Relaxed structures: amorphous SiO2/HfO2 with an oxide layer of 75% Ac and 25% Be

Each slab has the added oxide between SiO2 below and HfO2 above. Learned potentials melted, quenched and relaxed it. DFT then relaxed only its middle, for up to 12 steps.

A slab (Ac6Be2Hf24O107Si24), relaxed in r2SCAN:
163
Lattice="10.5 0 0 0 10.5 0 0 0 29" pbc="T T F"
O 4.412 6.795 5.21
O 7.144 5.593 5.311
O 6.762 8.245 5.349
O 9.366 8.758 5.358
O 7.743 0.365 5.544
O 1.712 7.989 5.54
O 1.966 5.513 5.746
Si 6.051 6.814 5.725
O 9.973 4.476 5.792
Si 2.872 6.86 5.931
Si 7.913 9.271 5.939
O 7.751 3.126 6.089
Si 8.308 4.665 6.115
O 5.55 1.588 6.22
Si 0.274 8.526 6.178
Si 7.18 1.645 6.419
Si 0.908 4.649 6.652
O 0.64 10.018 6.669
O 3.124 0.401 6.77
O 1.903 3.441 7.175
Si 4.538 0.977 7.338
O 5.881 6.712 7.337
O 10.245 7.582 7.378
O 8.402 5.485 7.512
O 3.268 7.054 7.508
Si 1.796 0.036 7.64
O 7.734 9.245 7.587
O 4.245 4.676 7.713
O 7.498 1.3 7.997
O 0.429 5.288 8.084
Si 4.544 6.226 8.095
Si 3.195 3.532 8.187
Si 9.655 6.299 8.163
O 5.365 10.351 8.188
O 4.045 2.17 8.295
O 1.057 1.199 8.535
Si 6.973 10.341 8.546
O 2.264 9.379 8.686
O 2.79 3.934 9.684
O 4.739 6.186 9.692
O 9.362 6.7 9.703
Si 0.418 1.295 10.037
O 9.336 1.321 10.083
O 7.125 10.152 10.124
O 7.187 5.545 10.243
Si 2.405 9.516 10.314
O 5.669 3.547 10.494
Si 5.613 5.154 10.613
O 3.781 10.243 10.632
O 0.661 2.863 10.703
O 1.177 0.041 10.774
Si 8.309 6.514 10.932
Ac 8.163 3.15 10.992
Si 1.937 3.872 11.034
O 2.272 8.009 10.973
O 1.472 5.399 11.429
O 7.643 7.898 11.414
Si 7.463 9.504 11.582
Ac 4.501 1.415 11.968
O 5.317 5.642 12.117
Si 1.882 6.878 12.072
O 8.866 5.598 12.154
O 8.892 10.01 12.162
O 2.675 3.171 12.275
O 6.344 9.956 12.646
O 0.521 7.485 12.784
O 8.816 2.111 13.077
O 0.449 0.791 13.164
Si 9.327 0.584 13.284
O 6.589 3.598 13.261
O 2.868 6.631 13.316
O 3.125 0.168 13.408
Si 5.903 5.052 13.526
Be 8.512 5.752 13.702
Si 1.723 0.258 14.089
Ac 0.705 3.332 14.105
O 7.031 6.142 14.051
Si 0.41 7.923 14.323
O 4.707 4.922 14.575
O 1.052 9.37 14.679
O 8.776 0.149 14.755
O 9.407 5.084 14.804
O 9.356 7.753 14.797
Ac 6.585 8.693 14.881
Hf 3.177 5.959 15.212
O 1.6 1.279 15.328
Ac 7.367 2.397 15.387
O 2.006 4.435 15.53
O 1.166 6.995 15.452
O 4.464 7.512 15.908
O 5.857 0.265 15.991
Hf 9.878 6.323 16.308
O 9.757 2.692 16.383
Ac 10.414 0.217 16.746
O 6.063 3.679 16.793
O 9.354 8.111 17.446
O 6.686 8.159 17.42
O 3.635 5.538 17.541
O 8.364 5.763 17.572
O 7.458 1.351 17.791
O 0.676 5.417 17.776
Hf 4.867 7.359 17.827
Hf 5.567 0.41 17.932
Be 7.963 7.43 17.947
Hf 0.049 3.502 18.001
O 1.278 1.938 18.128
Hf 5.074 4.063 18.337
O 4.243 9.332 18.318
O 4.323 1.935 18.376
O 1.109 9.232 18.351
O 6.002 5.896 18.828
O 8.935 3.462 19.174
Hf 2.242 5.575 19.198
O 9.357 0.068 19.33
Hf 7.827 5.247 19.445
Hf 9.858 8.588 19.355
O 3.507 7.139 19.488
Hf 2.631 8.972 19.539
Hf 8.027 1.57 19.625
Hf 2.631 2.172 19.552
O 8.28 7.277 19.616
O 3.471 4.044 19.669
O 6.388 0.376 19.895
O 6.485 3.624 19.86
O 1.084 3.785 19.874
O 0.943 7.296 19.931
O 2.36 0.307 20.181
O 4.659 1.987 21.535
O 9.913 1.986 21.511
O 4.658 5.486 21.533
O 9.911 5.484 21.51
O 4.658 8.986 21.534
O 9.911 8.985 21.511
O 1.941 1.979 21.72
O 7.186 1.988 21.718
O 1.94 5.481 21.717
O 7.185 5.486 21.719
O 1.941 8.981 21.72
O 7.183 8.987 21.721
Hf 0.826 0.23 21.998
Hf 6.071 0.237 22.015
Hf 0.826 3.73 21.996
Hf 6.071 3.736 22.016
Hf 0.826 7.231 21.996
Hf 6.071 7.235 22.016
Hf 3.406 1.98 23.117
Hf 8.663 1.985 23.098
Hf 3.405 5.48 23.115
Hf 8.663 5.484 23.098
Hf 3.406 8.98 23.117
Hf 8.662 8.985 23.098
O 2.258 0.23 23.538
O 4.701 0.234 23.49
O 7.515 0.238 23.533
O 9.954 0.235 23.466
O 2.258 3.73 23.533
O 4.702 3.734 23.492
O 7.516 3.737 23.534
O 9.957 3.732 23.466
O 2.258 7.23 23.534
O 4.702 7.232 23.491
O 7.516 7.235 23.532
O 9.955 7.236 23.465

A slab (Ac6Be2Hf24O107Si24), relaxed in r2SCAN:
163
Lattice="10.5 0 0 0 10.5 0 0 0 29" pbc="T T F"
O 4.008 6.889 5.074
O 0.987 2.714 5.212
O 1.86 5.415 5.2
O 1.375 8.033 5.258
O 0.278 0.039 5.404
O 5.607 4.732 5.444
O 6.736 7.254 5.459
O 9.162 8.438 5.612
Si 2.464 6.873 5.67
O 5.872 1.86 5.795
Si 0.933 4.253 5.833
Si 5.41 6.345 5.768
O 9.908 4.815 5.939
Si 0.179 8.973 5.911
Si 1.073 1.298 6.063
O 6.916 9.828 6.057
Si 7.649 8.38 6.249
O 2.594 0.757 6.285
Si 6.163 3.413 6.261
O 7.766 3.491 6.28
Si 6.219 0.589 6.792
Si 8.824 4.387 7.079
O 2.664 7.051 7.291
O 1.383 4.031 7.363
O 5.21 6.527 7.366
O 4.829 0.07 7.488
O 0.377 8.959 7.509
O 0.527 1.597 7.593
Si 3.307 0.58 7.74
O 5.564 3.476 7.762
O 8.032 5.595 7.759
O 7.292 1.156 7.904
O 7.77 8.082 7.86
Si 3.836 6.4 8.217
Si 0.557 3.048 8.342
O 9.531 3.603 8.32
O 3.46 4.846 8.34
O 3.392 2.081 8.362
Si 4.21 3.451 8.626
O 2.446 10.055 8.702
Si 7.839 6.805 8.843
Si 0.992 9.465 8.877
Si 7.99 1.654 9.25
O 3.999 7.225 9.569
O 9.163 6.927 9.715
O 1.099 3.051 9.809
O 6.53 6.72 9.761
O 9.183 0.976 9.922
O 7.173 2.832 9.915
O 4.605 3.182 10.266
O 0.425 9.363 10.274
Si 5.3 7.422 10.591
O 5.594 9.03 10.749
O 0.389 5.41 10.837
Si 6.02 2.653 11.085
Si 0.91 3.935 11.219
Si 9.591 6.344 11.181
O 5.989 1.021 11.282
O 2.569 1.269 11.349
Be 3.213 2.773 11.492
O 2.432 4.073 11.72
O 8.474 5.521 11.925
O 4.987 6.769 11.975
O 10.061 7.657 12.025
Si 5.706 10.057 12
Ac 0.072 0.499 12.143
O 10.421 3.039 12.117
O 6.363 3.532 12.332
Si 3.287 0.975 12.781
O 4.282 10.191 12.813
O 3.962 2.445 12.926
O 6.798 9.582 13.065
Ac 4.506 5.022 13.439
Si 10.226 7.685 13.636
Ac 8.567 3.97 13.666
O 8.818 0.52 13.786
O 2.086 0.769 13.872
O 0.932 8.685 14.019
O 10.237 6.185 14.249
Si 7.946 9.752 14.246
O 8.852 8.37 14.284
O 6.368 4.772 14.901
O 0.251 2.849 15.016
Hf 2.337 2.426 15.258
O 2.93 4.295 15.287
O 3.458 7.037 15.41
O 4.005 1.401 15.592
Ac 2.687 9.214 15.609
O 7.268 9.751 15.731
O 8.626 4.205 16.345
Ac 9.632 6.63 16.567
Hf 2.883 5.75 16.737
Be 4.829 1.811 16.796
Hf 6.622 4.692 16.819
Hf 10.324 3.142 16.869
O 7.247 6.858 16.929
O 1.72 2.187 17.099
O 1.183 7.949 17.186
O 6.109 2.642 17.266
O 1.018 4.87 17.311
O 4.607 5.007 17.388
Hf 7.185 8.811 17.464
O 9.73 1.521 17.8
O 5.245 8.721 17.888
O 4.292 1.209 18.119
O 9.176 8.585 18.171
O 9.495 5.147 18.731
O 7.405 0.101 18.819
O 2.833 6.295 18.791
O 6.63 5.077 18.961
Hf 0.549 8.554 19.028
Hf 5.933 1.58 19.141
O 2.445 9.383 19.105
Hf 1.077 5.027 19.406
Hf 9.024 1.026 19.489
Ac 2.335 1.502 19.503
O 2.722 3.884 19.499
Hf 4.467 5.04 19.463
Hf 4.228 8.629 19.563
O 7.806 2.624 19.65
Hf 8.178 4.521 19.948
O 0.126 3.266 20.122
O 0.451 6.869 20.099
O 0.107 10.35 20.057
O 5.209 3.188 20.161
O 5.072 6.85 20.184
O 5.111 10.329 20.177
O 3.918 1.518 21.775
O 9.168 1.522 21.764
O 3.918 5.018 21.776
O 9.172 5.024 21.761
O 3.914 8.525 21.776
O 9.168 8.532 21.761
O 1.2 1.523 21.967
O 6.446 1.52 21.969
O 1.2 5.02 21.963
O 6.446 5.023 21.962
O 1.197 8.524 21.968
O 6.444 8.523 21.963
Hf 0.085 3.27 22.246
Hf 0.087 6.772 22.245
Hf 0.083 10.274 22.249
Hf 5.332 3.271 22.256
Hf 5.331 6.772 22.256
Hf 5.329 10.271 22.259
Hf 7.922 5.023 23.346
Hf 7.921 8.523 23.348
Hf 2.669 1.519 23.361
Hf 7.923 1.52 23.352
Hf 2.668 5.017 23.359
Hf 2.667 8.521 23.362
O 3.966 3.267 23.732
O 9.216 3.273 23.717
O 3.966 6.77 23.732
O 9.219 6.775 23.714
O 3.965 10.27 23.737
O 9.217 10.274 23.724
O 1.521 3.272 23.783
O 6.777 3.275 23.777
O 1.524 6.769 23.777
O 6.778 6.773 23.776
O 1.522 10.273 23.783
O 6.776 10.27 23.781

A slab (Ac6Be2Hf24O107Si24), relaxed in r2SCAN:
163
Lattice="10.5 0 0 0 10.5 0 0 0 29" pbc="T T F"
O 7.545 0.778 5.037
O 10.329 0.141 5.153
O 1.851 8.677 5.265
O 4.796 1.503 5.381
O 2.276 0.732 5.531
O 6.737 3.185 5.549
O 2.401 5.958 5.483
Si 8.825 0.057 5.766
Si 6.364 1.635 5.794
O 4.416 7.71 5.766
O 8.548 8.969 5.761
Si 2.773 7.508 5.919
Si 1.202 10.078 5.859
O 2.776 3.269 6.041
O 6.147 5.694 5.961
Si 3.366 1.736 6.148
O 0.393 4.509 6.497
Si 2.027 4.667 6.451
Si 6.69 4.343 6.662
O 9.346 6.672 6.702
Si 5.548 6.995 6.723
Si 8.456 7.984 7.027
O 8.212 4.478 7.204
O 6.854 7.806 7.235
O 8.913 0.657 7.298
Si 9.656 5.201 7.313
O 6.475 1.238 7.377
O 0.888 9.844 7.449
O 2.497 7.604 7.518
O 3.584 1.217 7.664
O 5.593 3.934 7.804
O 2.55 5.073 7.939
O 4.798 6.534 8.083
O 9.142 8.653 8.331
Si 7.773 1.135 8.36
Si 3.217 6.475 8.429
Si 0.05 9.358 8.751
O 10.115 5.268 8.86
O 8.2 2.554 9.031
Si 3.984 0.997 9.216
Si 5.255 3.723 9.426
O 7.458 0.114 9.55
O 10.134 0.316 9.456
O 5.071 2.131 9.643
O 4.598 10.065 9.699
O 0.66 2.876 9.924
O 2.604 1.198 10.006
O 2.909 6.685 9.985
Si 0.059 4.353 10.124
O 3.932 4.401 10.093
O 6.576 4.125 10.322
O 0.548 8.822 10.258
Si 7.908 3.205 10.493
Si 2.854 5.361 10.95
Si 10.403 10.227 10.943
Si 1.595 1.984 10.97
O 9.157 4.167 10.998
O 1.156 5.187 10.992
Si 7.655 0.333 11.14
Si 4.969 9.54 11.224
O 5.108 7.983 11.445
O 7.803 1.927 11.493
O 8.975 10.029 11.717
O 0.765 0.787 11.771
O 6.379 10.192 11.803
O 2.193 2.952 12.061
O 3.941 10.332 12.267
O 3.281 5.491 12.467
Ac 5.321 6.576 13.378
O 5.76 3.995 13.515
Ac 10.363 5.62 13.598
Si 4.169 10.038 13.849
Ac 3.495 3.238 13.988
O 3.981 8.455 14.145
O 8.097 5.492 14.392
O 5.518 0.067 14.531
O 2.98 0.283 14.718
O 8.308 2.37 14.903
Hf 7.029 3.8 14.983
O 1.234 4.741 15.171
Ac 7.928 0.082 15.322
O 3.841 5.333 15.308
O 1.482 2.122 15.444
O 9.928 7.042 15.411
O 6.527 7.938 15.468
O 0.507 9.954 15.462
Si 1.696 0.539 15.738
Be 2.379 5.757 15.966
O 2.1 7.359 16.107
O 5.539 2.909 16.2
Hf 7.967 6.834 16.184
O 6.661 5.171 16.52
Ac 4.295 8.688 16.54
Hf 0.409 8.263 16.689
O 8.835 8.777 16.835
Hf 0.81 3.514 16.853
Hf 4.697 4.672 17.09
O 2.133 0.318 17.287
O 2.433 4.807 17.403
O 10.228 1.855 17.496
O 7.796 0.836 17.681
O 4.685 6.576 17.75
O 4.942 0.419 17.761
O 10.078 4.689 17.875
Hf 6.142 2.071 18.208
O 8.075 6.699 18.198
Be 8.903 1.85 18.404
O 0.87 7.049 18.454
O 7.926 3.136 18.726
O 5.062 3.628 18.718
O 0.404 9.454 18.773
O 1.456 3.088 18.922
Hf 0.998 1.079 18.952
O 3.291 8.621 19.201
Ac 8.196 9.348 19.171
Hf 1.134 5.069 19.281
Hf 8.186 5.081 19.311
O 5.783 8.649 19.374
Hf 4.743 6.965 19.622
Hf 4.528 10.315 19.583
O 9.688 1.014 19.89
Hf 1.499 8.238 19.866
O 6.178 0.921 20.008
O 2.741 0.672 20.064
O 6.394 5.939 20.087
O 2.723 6.269 20.105
O 9.877 5.785 20.16
O 1.074 4.664 21.71
O 4.575 4.664 21.708
O 8.077 4.666 21.706
O 1.067 9.915 21.703
O 4.576 9.914 21.703
O 8.086 9.916 21.703
O 1.074 1.942 21.897
O 4.575 1.939 21.899
O 8.077 1.942 21.894
O 1.072 7.19 21.899
O 4.574 7.189 21.9
O 8.075 7.192 21.895
Hf 2.822 0.828 22.186
Hf 6.328 0.827 22.184
Hf 9.825 0.823 22.188
Hf 2.821 6.075 22.193
Hf 6.325 6.075 22.19
Hf 9.822 6.073 22.19
Hf 1.074 3.408 23.292
Hf 4.575 3.411 23.289
Hf 8.077 3.409 23.288
Hf 1.071 8.662 23.287
Hf 4.574 8.661 23.286
Hf 8.076 8.661 23.286
O 2.824 2.262 23.713
O 6.326 2.262 23.712
O 9.825 2.258 23.715
O 2.825 4.704 23.665
O 6.326 4.703 23.661
O 9.82 4.701 23.664
O 2.823 7.515 23.715
O 6.325 7.514 23.713
O 9.822 7.51 23.715
O 2.821 9.954 23.654
O 6.327 9.954 23.654
O 9.825 9.953 23.666

A slab (Ac6Be2Hf24O107Si24), relaxed in r2SCAN:
163
Lattice="10.5 0 0 0 10.5 0 0 0 29" pbc="T T F"
O 3.939 5.173 5.115
O 6.318 6.711 5.093
O 1.421 1.264 5.346
O 8.316 8.392 5.271
O 9.181 1.003 5.413
O 1.202 4.577 5.411
O 3.978 0.631 5.547
O 0.269 9.429 5.547
O 8.992 4.563 5.609
O 10.44 6.802 5.619
O 5.67 9.144 5.579
O 6.534 1.057 5.771
Si 5.37 5.598 5.784
Si 0.126 0.5 5.93
O 6.305 4.277 5.941
Si 6.825 8.054 5.854
Si 2.709 4.539 6.003
Si 9.786 8.22 5.977
Si 10.389 5.257 6.092
Si 5.329 0.082 6.222
Si 2.78 1.459 6.215
O 3.137 3.019 6.3
Si 7.97 1.132 6.494
Si 7.769 4.099 6.599
O 8.038 2.604 7.129
O 4.993 6.322 7.185
O 2.613 5.385 7.387
O 0.086 0.824 7.542
O 7.034 8.044 7.483
O 9.595 8.329 7.593
O 8.042 10.459 7.606
O 2.591 0.856 7.716
O 10.423 5.112 7.726
O 5.168 0.045 7.845
O 7.86 4.992 7.949
Si 3.793 6.082 8.228
Si 8.206 8.943 8.171
Si 1.27 0.757 8.643
Si 9.235 4.966 8.818
O 3.431 7.358 9.112
O 4.185 4.82 9.181
Si 5.157 0.746 9.314
O 5.167 2.363 9.259
O 1.531 9.908 9.481
O 0.973 1.999 9.653
O 9.424 3.66 9.719
O 9.195 6.336 9.716
O 8.318 8.928 9.848
O 6.545 0.335 10.104
Si 4.835 3.71 10.154
O 3.98 0.187 10.3
O 9.126 1.093 10.312
Si 10.124 2.409 10.52
O 6.207 4.512 10.638
Si 8.026 0 10.719
Si 3.202 7.059 10.722
Si 8.706 7.366 10.834
Si 2.518 10.045 10.789
O 2.1 5.967 10.987
O 4.665 6.668 11.332
O 7.24 6.888 11.379
O 2.861 8.53 11.351
O 3.997 3.312 11.454
Si 6.005 5.815 11.578
O 1.77 0.245 11.975
O 10.45 2.877 12.015
O 9.596 7.787 12.039
O 7.892 10.178 12.237
Ac 2.031 4.253 12.551
Ac 5.716 0.678 12.971
O 5.99 5.378 13.126
O 7.034 2.766 13.522
Ac 1.653 9.054 13.745
O 2.075 6.429 13.882
O 3.685 0.025 13.999
Si 6.54 4.191 14.177
Ac 8.075 7.352 14.156
O 6.324 9.22 14.364
O 7.926 4.93 14.646
Ac 9.271 2.616 14.847
O 0.758 4.477 15.026
O 10.324 7.173 14.96
Si 1.042 6.118 15.114
Be 3.95 0.957 15.156
O 5.301 3.868 15.184
O 0.233 0.726 15.635
O 5.454 1.137 15.564
O 2.879 1.772 15.843
O 2.297 9.114 16.106
O 7.953 0.442 16.243
Be 5.805 2.696 16.225
Hf 6.284 9.797 16.191
O 7.401 3.134 16.548
O 1.819 6.375 16.547
O 7.408 8.004 16.473
Hf 1.743 0.488 16.796
Ac 2.923 4.02 17.033
O 4.682 9.11 17.524
O 4.928 2.735 17.595
Hf 2.81 7.878 17.632
O 9.672 2.523 17.833
O 4.088 6.207 17.823
O 9.625 9.353 18
Hf 8.561 0.707 18.077
O 9.025 5.904 18.07
Hf 8.112 3.929 18.181
Hf 8.171 7.83 18.246
O 1.792 1.898 18.306
O 2.024 9.732 18.559
O 7.096 9.842 18.558
O 1.299 4.419 19.002
O 7.367 2.078 19.073
O 6.523 4.553 19.131
O 1.333 7.388 19.051
O 6.552 7.468 19.334
Hf 5.434 2.571 19.448
Hf 5.323 9.34 19.423
Hf 0.417 2.613 19.456
Hf 0.062 5.882 19.471
Hf 5.125 5.971 19.472
Hf 0.405 9.244 19.532
O 4.616 0.703 19.915
O 9.916 0.686 19.858
O 9.424 4.125 19.997
O 4.165 4.164 20.002
O 9.47 7.705 20.02
O 4.073 7.788 19.983
O 0.209 2.439 21.63
O 5.46 2.44 21.632
O 0.21 5.949 21.628
O 5.46 5.945 21.631
O 0.211 9.446 21.629
O 5.46 9.446 21.631
O 2.932 2.449 21.825
O 8.181 2.45 21.825
O 2.933 5.949 21.826
O 8.181 5.949 21.824
O 2.932 9.448 21.824
O 8.184 9.447 21.825
Hf 4.048 0.699 22.114
Hf 9.298 0.699 22.113
Hf 4.046 4.199 22.118
Hf 9.295 4.2 22.114
Hf 4.047 7.7 22.115
Hf 9.298 7.699 22.112
Hf 1.462 2.446 23.214
Hf 6.712 2.446 23.216
Hf 1.461 5.948 23.214
Hf 6.712 5.948 23.216
Hf 1.462 9.447 23.214
Hf 6.713 9.447 23.215
O 0.168 0.698 23.586
O 2.609 0.698 23.638
O 5.419 0.699 23.587
O 7.86 0.697 23.638
O 0.169 4.2 23.584
O 2.609 4.198 23.642
O 5.419 4.198 23.589
O 7.86 4.199 23.641
O 0.168 7.7 23.586
O 2.609 7.698 23.639
O 5.419 7.702 23.587
O 7.861 7.696 23.64

A slab (Ac6Be2Hf24O107Si24), relaxed in r2SCAN:
163
Lattice="10.5 0 0 0 10.5 0 0 0 29" pbc="T T F"
O 1.486 5.811 5.108
O 1.448 0.438 5.402
O 2.027 2.975 5.364
O 0.643 8.482 5.465
O 9.312 0.175 5.783
O 3.98 1.221 5.78
Si 1.259 4.335 5.822
O 6.756 0.891 5.945
O 10.128 4.132 5.861
Si 1.515 7.2 6.018
O 5.111 9.277 6.026
Si 0.287 9.986 6.024
Si 2.407 1.551 6.098
O 3.102 7.544 6.231
Si 5.26 0.381 6.351
Si 8.188 0.898 6.757
Si 4.492 8.036 6.909
O 7.865 5.227 7.038
O 8.543 2.497 7.084
Si 9.067 4.085 7.117
O 5.612 6.841 7.105
O 1.867 4.511 7.325
O 0.76 6.857 7.424
O 0.387 9.993 7.647
O 2.063 1.444 7.728
Si 6.961 6.324 7.903
O 5.217 0.581 7.951
O 8.077 10.421 8.102
Si 0.943 5.465 8.245
O 7.754 7.709 8.336
O 10.018 4.666 8.368
O 4.125 8.691 8.366
Si 0.948 0.635 8.649
O 10.394 1.788 9.145
Si 7.771 9.138 9.078
Si 4.861 9.972 9.059
O 6.485 5.717 9.313
O 7.946 2.859 9.67
O 1.442 5.773 9.721
O 6.291 9.462 9.68
O 3.941 6.023 10.039
O 1.446 10.486 10.024
Si 9.393 2.38 10.273
O 8.848 8.864 10.273
O 3.964 10.364 10.326
O 5.4 3.8 10.492
Si 5.365 5.439 10.45
O 2.405 8.089 10.563
Si 2.521 6.471 10.717
Si 6.788 3.051 10.819
Si 2.569 9.64 10.873
O 10.034 3.661 11.121
O 9.104 6.207 11.144
O 9.174 1.263 11.43
O 6.497 1.621 11.464
Si 8.9 7.8 11.529
O 7.576 4.008 11.917
Si 9.074 4.769 11.922
O 5.768 6.005 11.908
Be 7.794 0.926 12.064
O 2.319 5.967 12.195
O 7.482 7.937 12.254
O 2.5 10.134 12.375
O 10.116 8.279 12.489
O 4.925 8.456 12.685
Ac 1.065 1.535 12.771
Si 6.053 7.365 12.78
Ac 4.954 0.275 13.11
O 7.5 0.299 13.372
O 3.253 2.428 13.367
O 9.297 4.904 13.488
Be 1.847 5.901 13.616
Si 0.013 8.177 14.086
O 6.335 6.873 14.323
O 1.947 4.537 14.434
O 1.03 6.964 14.396
Si 3.244 3.555 14.538
O 0.024 2.22 14.64
Ac 6.738 4.075 14.595
O 0.573 9.621 14.615
O 4.521 4.481 14.664
O 9.113 7.99 14.919
Ac 8.926 0.448 15.226
O 5.585 1.818 15.299
O 3.714 10.474 15.343
Ac 10.281 4.416 15.674
Hf 7.409 7.552 15.847
Si 4.259 1.323 16.026
O 3.109 2.575 15.956
O 8.209 2.676 16.139
O 7.886 5.635 16.285
O 7.297 9.5 16.445
Ac 2.089 9.219 16.782
O 0.945 7.087 17.589
O 1.4 0.955 17.732
O 4.168 1.067 17.666
O 6.354 7.308 17.685
O 1.318 4.152 17.799
O 9.204 0.593 17.885
O 3.626 7.513 17.858
O 3.807 4.303 18.017
Hf 8.061 2.46 18.095
O 9.218 4.247 18.052
O 8.814 7.713 18.063
Hf 2.567 2.528 18.184
Hf 2.456 5.916 18.302
O 6.658 3.893 18.407
Hf 7.737 5.82 18.395
Hf 7.805 9.569 18.395
O 6.76 1.02 18.684
O 1.017 9.307 19.166
Hf 5.041 7.638 19.326
Hf 0.14 0.616 19.393
Hf 10.427 7.626 19.366
Hf 5.012 0.486 19.52
Hf 5.073 4.313 19.532
Hf 0.045 4.149 19.552
O 6.253 9.268 19.582
O 1.254 2.45 19.76
O 1.141 5.906 19.828
O 6.268 5.977 19.793
O 4.046 2.396 19.88
O 9.162 2.417 19.894
O 3.829 9.42 19.906
O 9.088 5.9 19.958
O 3.778 5.953 19.958
O 9.14 9.478 19.973
O 5.029 0.663 21.606
O 10.276 0.672 21.595
O 5.033 4.165 21.604
O 10.278 4.17 21.598
O 5.033 7.658 21.609
O 10.28 7.667 21.599
O 2.502 0.658 21.79
O 7.749 0.673 21.798
O 2.503 4.158 21.792
O 7.751 4.175 21.803
O 2.507 7.657 21.797
O 7.751 7.67 21.802
Hf 3.619 2.41 22.084
Hf 8.864 2.422 22.083
Hf 3.621 5.906 22.087
Hf 8.866 5.921 22.087
Hf 3.619 9.409 22.089
Hf 8.864 9.422 22.081
Hf 1.029 0.66 23.178
Hf 6.28 0.668 23.192
Hf 1.03 4.158 23.182
Hf 6.28 4.168 23.194
Hf 1.031 7.659 23.183
Hf 6.282 7.665 23.196
O 2.178 2.407 23.605
O 4.986 2.417 23.561
O 7.429 2.419 23.614
O 10.237 2.418 23.555
O 2.175 5.905 23.606
O 4.983 5.91 23.569
O 7.428 5.922 23.62
O 10.235 5.916 23.56
O 2.174 9.408 23.606
O 4.983 9.415 23.568
O 7.426 9.419 23.611
O 10.233 9.422 23.552

A slab (Ac6Be2Hf24O107Si24), relaxed in r2SCAN:
163
Lattice="10.5 0 0 0 10.5 0 0 0 29" pbc="T T F"
O 3.78 10.468 5.146
O 1.109 0.936 5.225
O 9.047 0.356 5.436
O 6.567 9.819 5.405
O 8.426 7.992 5.563
Si 2.573 0.771 5.906
Si 8.095 9.594 5.937
Si 10.237 1.318 6.06
O 10.096 2.97 6.07
O 6.473 6.124 6.062
Si 5.128 10.182 6.07
O 3.135 2.263 6.244
O 8.878 5.301 6.309
Si 7.968 6.648 6.419
O 5.051 3.951 6.59
O 5.435 1.147 6.752
Si 4.541 2.48 7.04
Si 9.962 4.317 7.032
O 4.681 8.892 6.956
Si 5.628 5.337 7.213
O 0.673 5.413 7.312
O 2.347 10.496 7.341
O 8.275 9.634 7.55
O 10.433 0.871 7.615
O 2.32 7.533 7.731
O 4.578 6.407 7.82
O 7.896 7.128 7.988
Si 3.906 7.888 7.969
Si 0.96 6.769 8.206
O 10.276 7.886 8.193
Si 1.273 0.52 8.446
O 6.603 4.826 8.411
O 9.624 3.639 8.479
Si 8.754 8.41 8.502
O 4.354 2.448 8.647
O 1.805 1.912 9.044
O 4.298 8.4 9.463
O 0.99 9.962 9.625
Si 3.114 2.568 9.719
O 1.224 6.244 9.756
Si 9.037 3.547 9.944
Si 6.793 5.246 9.958
O 8.382 8.835 9.996
O 7.758 2.575 10.097
O 2.731 4.097 10.059
O 6.228 6.716 10.26
O 8.4 5.037 10.354
Si 2.3 5.494 10.738
Si 4.811 7.428 10.652
O 10.16 2.844 10.871
O 5.926 4.212 10.889
O 3.671 6.333 10.9
O 3.388 1.73 11.065
Si 1.142 9.692 11.235
Si 6.745 2.834 11.341
O 5.895 1.493 11.475
Si 8.804 9.374 11.452
O 8.87 0.49 11.556
O 10.307 8.803 11.718
O 2.418 8.945 11.712
Si 10.073 1.585 11.914
O 0.911 0.659 11.966
O 5.232 8.189 12.036
O 1.655 5.32 12.242
Si 4.468 1.65 12.277
O 7.864 8.653 12.572
O 7.341 3.36 12.755
O 4.548 3.069 13.041
Si 6.46 7.958 13.133
O 4.365 0.474 13.331
O 9.86 2.236 13.338
O 6.81 6.386 13.317
Ac 9.548 6.371 13.639
Hf 5.604 4.621 13.667
O 3.893 5.726 13.681
Si 2.315 5.324 13.81
Be 8.504 3.002 13.886
Ac 3.334 8.86 13.914
O 8.923 4.434 14.542
O 1.467 6.59 14.491
O 5.946 8.685 14.459
O 2.034 4.006 14.668
O 7.983 2.005 14.991
O 0.703 9.157 15.28
Ac 6.082 0.547 15.426
Ac 0.172 1.15 15.413
O 5.667 4.134 15.5
O 9.233 7.391 15.857
O 3.473 10.344 15.886
O 3.528 7.35 16.012
Be 9.795 8.916 16.029
O 8.8 10.117 16.214
Hf 1.581 7.59 16.501
Ac 7.907 3.752 16.703
Ac 3.146 3.757 16.86
O 1.839 1.583 17.29
Hf 4.909 7.311 17.397
O 7.06 1.467 17.541
O 1.315 5.999 17.569
O 6.792 6.433 17.626
O 10.39 8.672 17.644
O 5.251 9.305 17.629
O 4.551 1.817 17.68
O 9.789 1.839 17.684
Hf 3.329 0.177 17.823
Hf 8.781 7.184 17.813
O 4.323 5.506 18.007
O 9.304 5.311 18.05
O 2.463 8.612 18.147
Hf 8.546 0.265 18.161
O 7.841 8.782 18.609
O 1.756 3.711 18.93
O 6.953 3.734 18.987
Hf 0.736 1.987 19.152
Hf 5.88 1.983 19.246
Hf 0.398 5.197 19.259
O 1.923 0.284 19.446
Hf 5.73 5.217 19.384
Hf 0.852 9.07 19.39
Hf 6.092 9.263 19.492
O 5.133 7.335 19.624
O 9.937 0.092 19.732
O 4.625 0.196 19.786
O 7.204 0.442 19.761
O 10.122 7.2 19.75
O 9.931 3.541 19.894
O 4.618 3.628 19.891
O 0.614 1.928 21.467
O 5.867 1.929 21.473
O 0.617 5.425 21.466
O 5.866 5.43 21.474
O 0.616 8.926 21.467
O 5.87 8.925 21.472
O 3.342 1.931 21.669
O 8.587 1.93 21.661
O 3.34 5.432 21.668
O 8.589 5.432 21.66
O 3.339 8.933 21.669
O 8.591 8.929 21.661
Hf 9.704 0.181 21.949
Hf 9.704 3.68 21.947
Hf 9.706 7.18 21.948
Hf 4.455 0.181 21.961
Hf 4.456 3.683 21.958
Hf 4.453 7.183 21.96
Hf 1.868 1.93 23.054
Hf 7.121 1.928 23.055
Hf 1.867 5.428 23.054
Hf 7.123 5.431 23.055
Hf 1.866 8.929 23.055
Hf 7.123 8.927 23.055
O 0.575 0.18 23.422
O 5.829 0.179 23.43
O 0.574 3.681 23.422
O 5.828 3.683 23.43
O 0.574 7.18 23.422
O 5.827 7.185 23.429
O 3.015 0.181 23.484
O 8.271 0.179 23.477
O 3.016 3.681 23.482
O 8.269 3.68 23.474
O 3.014 7.181 23.483
O 8.271 7.179 23.478
